Relaxed structures: P63/mcm Sc5Si3(10-10) on C2/m HgCdO2(11-1)

2 cells of Sc5Si3(10-10) on 4 of HgCdO2(11-1), with [1-210] along [101]; the film is strained by +4.7% and −4.2% in the plane and +0.4% along its normal. The learned potential PET-MAD placed the film on the substrate, for up to three pairs of terminations. DFT then relaxed up to 6 Å on each side of the interface, with the rest of the substrate held and the rest of the film rigid, and the same atoms of each slab alone.

The interface (32 Cd, 32 Hg, 64 O, 40 Sc and 24 Si atoms), relaxed in r2SCAN+rVV10:
192
Lattice="-3.8168 6.6349 0 -10.0712 -6.6349 0 0 0 48" pbc="T T F"
O -11.7 -1.385 6.591
O -8.228 -1.385 6.591
O -4.756 -1.385 6.591
O -5.101 5.25 6.591
Hg -11.849 0.541 6.963
Hg -8.377 0.541 6.963
Hg -4.905 0.541 6.963
Hg -1.433 0.54 6.963
Cd -9.951 -2.683 7.09
Cd -6.479 -2.683 7.09
Cd -6.824 3.952 7.09
Cd -3.352 3.952 7.09
O -8.193 -4.164 7.397
O -8.538 2.471 7.397
O -5.066 2.471 7.397
O -1.594 2.471 7.397
O -9.943 -2.492 9.363
O -6.471 -2.492 9.363
O -6.816 4.143 9.363
O -3.344 4.143 9.363
Cd -8.21 -3.922 9.758
Hg -10.117 -0.592 9.833
Hg -6.645 -0.592 9.833
Hg -3.173 -0.592 9.833
Cd -8.555 2.713 9.758
Cd -5.083 2.713 9.758
Cd -1.611 2.713 9.758
Hg -3.518 6.043 9.833
O -9.947 -5.328 10.3
O -10.292 1.307 10.3
O -6.82 1.307 10.3
O -3.348 1.307 10.3
O -11.68 -3.569 12.034
O -8.208 -3.569 12.034
O -8.553 3.066 12.034
O -5.081 3.066 12.034
Cd -9.942 -4.984 12.598
Hg -11.851 -1.667 12.598
Hg -8.379 -1.667 12.598
Hg -4.907 -1.667 12.598
Cd -10.287 1.651 12.598
Cd -6.815 1.651 12.598
Cd -3.343 1.651 12.598
Hg -5.252 4.968 12.598
O -12.021 0.236 13.161
O -8.549 0.236 13.161
O -5.077 0.236 13.161
O -1.605 0.236 13.161
O -9.935 -4.563 14.867
O -10.28 2.072 14.867
O -6.808 2.072 14.867
O -3.336 2.072 14.867
Hg -10.106 -2.66 15.43
Hg -6.634 -2.66 15.43
Cd -12.014 0.657 15.43
Cd -8.542 0.657 15.43
Cd -5.07 0.657 15.43
Cd -1.598 0.657 15.43
Hg -6.979 3.975 15.43
Hg -3.507 3.974 15.43
O -10.277 -0.758 15.994
O -6.805 -0.758 15.994
O -3.333 -0.758 15.994
O -3.677 5.877 15.994
O -12.008 1.078 17.7
O -8.536 1.078 17.7
O -5.064 1.078 17.7
O -1.592 1.078 17.7
Hg -8.361 -3.654 18.263
Cd -10.27 -0.337 18.263
Cd -6.798 -0.337 18.263
Cd -3.326 -0.337 18.263
Hg -8.706 2.981 18.263
Hg -5.234 2.981 18.263
Hg -1.762 2.981 18.263
Cd -3.671 6.298 18.263
O -12.004 -1.751 18.826
O -8.532 -1.751 18.826
O -5.06 -1.751 18.826
O -5.405 4.883 18.826
O -13.735 0.085 20.532
O -10.263 0.085 20.532
O -6.791 0.085 20.532
O -3.319 0.085 20.532
Hg -10.089 -4.648 21.096
Cd -11.997 -1.33 21.096
Cd -8.525 -1.33 21.096
Cd -5.053 -1.33 21.096
Hg -10.433 1.987 21.096
Hg -6.961 1.987 21.096
Hg -3.489 1.987 21.096
Cd -5.398 5.305 21.096
O -10.259 -2.745 21.659
O -6.787 -2.745 21.659
O -7.132 3.89 21.659
O -3.66 3.89 21.659
O -11.989 -1.015 23.426
O -8.607 -0.911 23.441
O -5.082 -0.909 23.405
O -1.494 -0.892 23.394
Cd -10.277 -2.38 23.85
Cd -6.824 -2.324 23.888
Hg -12.222 0.901 23.869
Cd -3.638 4.258 23.861
Cd -7.096 4.363 23.871
Hg -8.704 0.985 24.04
Hg -5.186 0.974 24.019
Hg -1.72 0.982 24.069
O -8.593 -3.79 24.292
O -8.812 2.911 24.538
O -5.319 2.908 24.526
O -1.93 2.938 24.649
O -3.192 -1.688 26.096
O -7.043 -2.123 26.159
Cd -8.45 -3.793 26.534
Cd -5.027 -2.748 26.539
Cd -5.311 3.707 26.589
Cd -11.453 -3.841 26.811
Hg -7.804 -0.283 27.097
Hg -9.98 -6.19 27.547
Hg -2.877 -0.123 27.633
Hg -10.582 0.815 27.559
O -3.46 3.336 27.716
O -10.958 -1.841 28.017
O -6.016 2.114 28.032
O -4.724 -3.026 28.772
O -8.163 -3.157 28.878
Sc -12.697 -1.963 28.968
Sc -7.596 1.794 29.12
Sc -4.355 2.067 29.107
Sc -9.445 -1.649 29.257
Sc -8.694 -4.881 29.903
Sc -6.462 -2.852 29.883
Sc -3.772 -1.701 30.027
O -2.389 2.692 30.002
Sc -1.58 0.683 30.092
Si -6.012 -0.122 30.532
Si -10.048 0.876 30.503
Si -5.073 4.355 30.608
Si -10.874 -3.439 30.724
Si -13.517 -0.549 31.64
Si -3.793 0.506 31.767
Si -8.423 2.874 31.835
Si -8.551 -2.669 31.911
Sc -3.098 3.255 32.135
Sc -10.948 -1.21 32.217
Sc -5.916 2.137 32.202
Sc -8.192 0.082 32.282
Sc -7.066 -4.626 32.886
Sc -5.541 -1.481 32.887
Sc -2.117 -1.296 32.94
Sc -10.389 -4.789 32.972
Si -11.597 -2.881 34.543
Sc -8.579 -2.365 34.544
Sc -13.049 -0.504 34.544
Si -10.022 0.017 34.543
Si -6.562 0.437 34.543
Sc -3.543 0.952 34.544
Sc -8.014 2.813 34.544
Si -4.987 3.334 34.543
Sc -10.644 -4.788 36.19
Sc -7.17 -4.718 36.192
Sc -5.609 -1.47 36.19
Sc -2.134 -1.4 36.192
Sc -10.812 -1.431 36.849
Sc -8.295 0.227 36.755
Sc -5.776 1.886 36.849
Sc -3.26 3.545 36.755
Si -8.341 -2.567 37.226
Si -13.285 -0.298 37.23
Si -3.305 0.751 37.226
Si -8.25 3.02 37.23
Si -11.364 -3.592 38.703
Si -6.328 -0.274 38.703
Si -10.258 0.73 38.709
Si -5.223 4.047 38.709
Sc -8.903 -4.752 39.007
Sc -3.868 -1.434 39.007
Sc -6.389 -3.089 39.171
Sc -1.354 0.228 39.171
Sc -12.565 -1.457 39.67
Sc -9.064 -1.412 39.67
Sc -7.529 1.861 39.67
Sc -4.029 1.905 39.67
Si -9.635 -6.332 41.311
Si -8.173 -3.171 41.31
Si -4.6 -3.014 41.311
Si -3.138 0.147 41.31
Sc -10.93 -4.025 41.376
Sc -5.894 -0.708 41.376
Sc -10.703 1.158 41.381
Sc -5.668 4.475 41.381

The strained slab of P63/mcm Sc5Si3(10-10) alone (40 Sc and 24 Si atoms), relaxed in r2SCAN+rVV10:
64
Lattice="-3.8168 6.6349 0 -10.0712 -6.6349 0 0 0 25.6" pbc="T T F"
Sc -9.002 -1.451 6.848
Sc -12.595 -1.352 6.848
Sc -3.967 1.866 6.847
Sc -7.561 1.964 6.848
Sc -8.911 -4.716 7.413
Sc -6.382 -3.079 7.409
Sc -3.874 -1.402 7.411
Sc -1.347 0.24 7.409
Si -11.379 -3.542 7.625
Si -6.342 -0.224 7.624
Si -10.267 0.71 7.62
Si -5.23 4.029 7.621
Si -8.361 -2.58 9.236
Si -13.248 -0.231 9.236
Si -3.327 0.737 9.236
Si -8.213 3.087 9.236
Sc -10.808 -1.417 9.555
Sc -8.299 0.256 9.639
Sc -5.773 1.902 9.555
Sc -3.263 3.574 9.639
Sc -10.655 -4.734 10.229
Sc -5.618 -1.415 10.229
Sc -10.985 1.905 10.228
Sc -5.948 5.223 10.228
Si -11.6 -2.859 11.9
Sc -8.581 -2.343 11.901
Sc -13.051 -0.482 11.901
Si -10.025 0.039 11.9
Si -6.564 0.459 11.9
Sc -3.545 0.974 11.901
Sc -8.016 2.836 11.901
Si -4.989 3.357 11.9
Sc -10.646 -4.766 13.547
Sc -7.172 -4.696 13.549
Sc -5.611 -1.448 13.547
Sc -2.136 -1.378 13.549
Sc -8.297 0.25 14.112
Sc -3.262 3.567 14.112
Sc -10.814 -1.409 14.206
Sc -5.778 1.908 14.206
Si -8.343 -2.545 14.583
Si -13.287 -0.276 14.587
Si -3.307 0.773 14.583
Si -8.252 3.042 14.587
Si -11.366 -3.569 16.06
Si -6.33 -0.252 16.06
Si -10.261 0.752 16.065
Si -5.225 4.069 16.065
Sc -8.905 -4.729 16.364
Sc -3.87 -1.412 16.364
Sc -6.391 -3.067 16.527
Sc -1.356 0.251 16.527
Sc -12.567 -1.434 17.027
Sc -9.066 -1.39 17.027
Sc -7.531 1.883 17.027
Sc -4.031 1.927 17.027
Si -9.637 -6.309 18.668
Sc -10.932 -4.003 18.733
Si -8.175 -3.148 18.667
Si -4.602 -2.992 18.668
Sc -5.897 -0.685 18.733
Si -3.14 0.169 18.667
Sc -10.705 1.18 18.737
Sc -5.67 4.497 18.737

The interface (32 Cd, 32 Hg, 64 O, 40 Sc and 24 Si atoms), relaxed in r2SCAN+rVV10:
192
Lattice="-3.8168 6.6349 0 -10.0712 -6.6349 0 0 0 50.4" pbc="T T F"
O -11.7 -1.385 7.631
O -8.228 -1.385 7.631
O -4.756 -1.385 7.631
O -5.101 5.25 7.631
Hg -11.849 0.541 8.003
Hg -8.377 0.541 8.003
Hg -4.905 0.541 8.003
Hg -1.433 0.54 8.003
Cd -9.951 -2.683 8.13
Cd -6.479 -2.683 8.13
Cd -6.824 3.952 8.13
Cd -3.352 3.952 8.13
O -8.193 -4.164 8.437
O -8.538 2.471 8.437
O -5.066 2.471 8.437
O -1.594 2.471 8.437
O -9.943 -2.492 10.403
O -6.471 -2.492 10.403
O -6.816 4.143 10.403
O -3.344 4.143 10.403
Cd -8.21 -3.922 10.799
Cd -8.555 2.713 10.799
Cd -5.083 2.713 10.799
Cd -1.611 2.713 10.799
Hg -10.117 -0.592 10.873
Hg -6.645 -0.592 10.873
Hg -3.173 -0.592 10.873
Hg -3.518 6.043 10.873
O -9.947 -5.328 11.34
O -10.292 1.307 11.34
O -6.82 1.307 11.34
O -3.348 1.307 11.34
O -11.68 -3.569 13.074
O -8.208 -3.569 13.074
O -8.553 3.066 13.074
O -5.081 3.066 13.074
Cd -9.942 -4.984 13.638
Hg -11.851 -1.667 13.638
Hg -8.379 -1.667 13.638
Hg -4.907 -1.667 13.638
Cd -10.287 1.651 13.638
Cd -6.815 1.651 13.638
Cd -3.343 1.651 13.638
Hg -5.252 4.968 13.638
O -12.021 0.236 14.201
O -8.549 0.236 14.201
O -5.077 0.236 14.201
O -1.605 0.236 14.201
O -9.935 -4.563 15.907
O -10.28 2.072 15.907
O -6.808 2.072 15.907
O -3.336 2.072 15.907
Hg -10.106 -2.66 16.47
Hg -6.634 -2.66 16.47
Cd -12.014 0.657 16.47
Cd -8.542 0.657 16.47
Cd -5.07 0.657 16.47
Cd -1.598 0.657 16.47
Hg -6.979 3.975 16.47
Hg -3.507 3.974 16.47
O -10.277 -0.758 17.034
O -6.805 -0.758 17.034
O -3.333 -0.758 17.034
O -3.677 5.877 17.034
O -12.008 1.078 18.74
O -8.536 1.078 18.74
O -5.064 1.078 18.74
O -1.592 1.078 18.74
Hg -8.361 -3.654 19.303
Cd -10.27 -0.337 19.303
Cd -6.798 -0.337 19.303
Cd -3.326 -0.337 19.303
Hg -8.706 2.981 19.303
Hg -5.234 2.981 19.303
Hg -1.762 2.981 19.303
Cd -3.671 6.298 19.303
O -12.004 -1.751 19.866
O -8.532 -1.751 19.866
O -5.06 -1.751 19.866
O -5.405 4.883 19.866
O -13.735 0.085 21.572
O -10.263 0.085 21.572
O -6.791 0.085 21.572
O -3.319 0.085 21.572
Hg -10.089 -4.648 22.136
Cd -11.997 -1.33 22.136
Cd -8.525 -1.33 22.136
Cd -5.053 -1.33 22.136
Hg -10.433 1.987 22.136
Hg -6.961 1.987 22.136
Hg -3.489 1.987 22.136
Cd -5.398 5.305 22.136
O -10.259 -2.745 22.699
O -6.787 -2.745 22.699
O -7.132 3.89 22.699
O -3.66 3.89 22.699
O -4.988 -1.068 24.416
O -12.074 -0.884 24.428
O -8.473 -0.87 24.429
O -1.611 -0.97 24.483
Hg -5.208 0.854 24.796
Cd -10.257 -2.21 24.919
Cd -7.093 4.221 24.883
Cd -6.768 -2.364 24.957
Hg -1.753 0.945 25.028
Cd -3.672 4.3 24.965
Hg -12.208 0.982 25.088
Hg -8.592 0.968 25.171
O -5.413 2.8 25.226
O -1.868 2.914 25.403
O -8.509 -3.722 25.596
O -8.738 2.883 25.754
O -6.702 -1.759 27.184
O -10.374 -1.642 27.166
Cd -5.243 2.388 27.414
O -3.887 4.227 27.381
Cd -11.877 -3.197 27.535
Cd -8.558 -2.788 27.611
Cd -4.922 -2.747 27.73
Hg -3.03 0.606 28.068
Hg -6.525 0.184 28.293
Hg -9.719 -5.664 28.437
O -6.69 4.027 28.408
Hg -10.497 -0.178 28.841
Sc -4.844 4.903 28.878
O -1.683 2.928 29.711
O -8.795 -2.521 29.812
O -5.29 -2.918 30.073
O -4.963 3.28 30.101
Sc -6.99 3.554 30.394
Si -3.159 -0.261 30.619
Si -7.346 0.712 30.631
Si -8.648 -3.924 30.72
Si -12.299 -2.431 30.662
Sc -9.71 2.009 30.933
Sc -12.293 0.164 31.078
Sc -5.709 -1.389 31.332
Sc -1.236 1.775 31.34
Sc -9.263 -1.347 31.395
Sc -4.466 1.987 31.447
Sc -2.983 -0.65 33.214
Si -10.453 0.376 33.227
Sc -7.384 1.029 33.227
Sc -8.188 -3.932 33.319
Si -5.004 -3.261 33.292
Sc -12.539 -2.341 33.268
Si -0.053 0.057 33.291
Si -5.594 3.561 33.372
Sc -9.515 -1.468 34.932
Sc -6.063 -1.439 34.88
Sc -4.512 1.773 34.923
Sc -11.118 -4.793 34.95
Sc -12.212 0.178 35.475
Sc -9.697 1.843 35.556
Sc -7.196 3.504 35.561
Sc -4.668 5.138 35.551
Si -8.341 -3.651 35.977
Si -12.272 -2.618 35.976
Si -3.305 -0.334 35.977
Si -7.236 0.699 35.976
Si -10.37 -5.94 37.388
Si -5.334 -2.623 37.388
Si -10.247 -0.332 37.387
Si -5.211 2.986 37.387
Sc -7.79 -1.475 37.783
Sc -2.755 1.843 37.783
Sc -10.306 -3.137 37.88
Sc -5.27 0.18 37.88
Sc -7.611 -4.837 38.43
Sc -2.575 -1.52 38.43
Sc -13.004 -1.436 38.432
Sc -7.968 1.881 38.432
Sc -10.592 -5.717 40.091
Si -8.535 -2.975 40.082
Sc -5.556 -2.4 40.091
Sc -10.023 -0.558 40.092
Si -7.038 0.02 40.083
Si -3.499 0.342 40.082
Sc -4.987 2.76 40.092
Si -2.003 3.337 40.083
Sc -7.622 -4.889 41.861
Sc -2.586 -1.571 41.861
Sc -13.001 -1.397 41.87
Sc -7.965 1.921 41.87
Sc -10.306 -3.133 42.187
Sc -5.271 0.185 42.187
Sc -7.785 -1.478 42.318
Sc -2.749 1.839 42.318
Si -10.334 -5.763 42.763
Si -5.298 -2.445 42.763
Si -10.26 -0.502 42.766
Si -5.225 2.815 42.766

The strained slab of P63/mcm Sc5Si3(10-10) alone (40 Sc and 24 Si atoms), relaxed in r2SCAN+rVV10:
64
Lattice="-3.8168 6.6349 0 -10.0712 -6.6349 0 0 0 25.6" pbc="T T F"
Si -8.357 -3.816 6.722
Si -12.212 -2.42 6.724
Si -3.313 -0.49 6.724
Si -7.176 0.902 6.723
Sc -9.678 1.855 7.114
Sc -4.64 5.17 7.115
Sc -12.2 0.201 7.335
Sc -7.164 3.522 7.333
Sc -11.066 -4.71 7.612
Sc -9.536 -1.55 7.62
Sc -6.023 -1.383 7.613
Sc -4.499 1.774 7.62
Sc -8.117 -3.843 9.382
Si -5.137 -3.309 9.39
Sc -12.464 -2.398 9.382
Sc -3.08 -0.524 9.383
Si -0.102 0.005 9.391
Si -10.409 0.388 9.391
Sc -7.429 0.922 9.382
Si -5.375 3.707 9.392
Sc -11.07 -4.751 11.033
Sc -9.511 -1.488 11.034
Sc -6.036 -1.433 11.033
Sc -4.475 1.83 11.034
Sc -12.2 0.199 11.548
Sc -7.164 3.517 11.548
Sc -9.681 1.857 11.695
Sc -4.645 5.174 11.697
Si -8.325 -3.635 12.095
Si -12.255 -2.602 12.095
Si -3.289 -0.318 12.095
Si -7.22 0.715 12.095
Si -10.353 -5.924 13.506
Si -5.318 -2.606 13.506
Si -10.23 -0.316 13.506
Si -5.195 3.002 13.506
Sc -7.774 -1.459 13.901
Sc -2.738 1.859 13.901
Sc -10.289 -3.121 13.998
Sc -5.254 0.196 13.998
Sc -7.594 -4.821 14.549
Sc -2.559 -1.504 14.549
Sc -12.987 -1.42 14.55
Sc -7.952 1.897 14.55
Sc -10.576 -5.701 16.209
Si -8.519 -2.959 16.201
Sc -5.54 -2.384 16.209
Sc -10.006 -0.542 16.21
Si -7.022 0.036 16.201
Si -3.483 0.359 16.201
Sc -4.971 2.776 16.21
Si -1.986 3.353 16.201
Sc -7.605 -4.872 17.98
Sc -2.57 -1.555 17.98
Sc -12.985 -1.38 17.988
Sc -7.949 1.937 17.988
Sc -10.29 -3.116 18.305
Sc -5.254 0.201 18.305
Sc -7.769 -1.462 18.436
Sc -2.733 1.856 18.436
Si -10.318 -5.747 18.881
Si -5.282 -2.429 18.881
Si -10.244 -0.486 18.885
Si -5.208 2.831 18.885
